Relaxed structures: InSb/AlSb on In0.375Al0.625Sb(110)

Each layer is strained to the substrate's lattice, and an alloy is one quasirandom cell.

Bulk InSb, strained in its (110) plane (InSb), relaxed in r2SCAN+rVV10:
{"group": "Imm2", "cell": {"a": 4.455, "b": 4.743, "c": 6.3}, "sites": [["In", "2b", 0, 0.5, 0.006], ["Sb", "2a", 0, 0, 0.244]]}

A superlattice of the two layers (8 Al, 8 In and 16 Sb atoms), relaxed in r2SCAN:
32
Lattice="4.4548 0 0 0 6.3 0 0 0 36.1962" pbc="T T T"
Sb 2.227 4.622 1.132
In 0 0.004 1.162
Sb 0 1.486 3.55
In 2.227 3.148 3.533
Sb 2.227 4.642 5.914
In 0 6.297 5.928
Sb 0 1.496 8.302
In 2.227 3.15 8.295
In 0 0 10.679
Sb 2.227 4.646 10.671
In 2.227 3.147 13.045
Sb 0 1.492 13.059
Sb 2.227 4.637 15.423
In 0 6.298 15.44
Sb 0 1.472 17.841
In 2.227 3.154 17.811
Al 0 0.013 20.065
Sb 2.227 4.81 20.099
Sb 0 1.641 22.196
Al 2.227 3.175 22.214
Al 0 0.027 24.348
Sb 2.227 4.783 24.362
Sb 0 1.629 26.503
Al 2.227 3.175 26.512
Al 0 0.025 28.657
Sb 2.227 4.779 28.666
Sb 0 1.633 30.807
Al 2.227 3.177 30.822
Al 0 0.025 32.955
Sb 2.227 4.791 32.973
Sb 0 1.66 35.07
Al 2.227 3.163 35.105
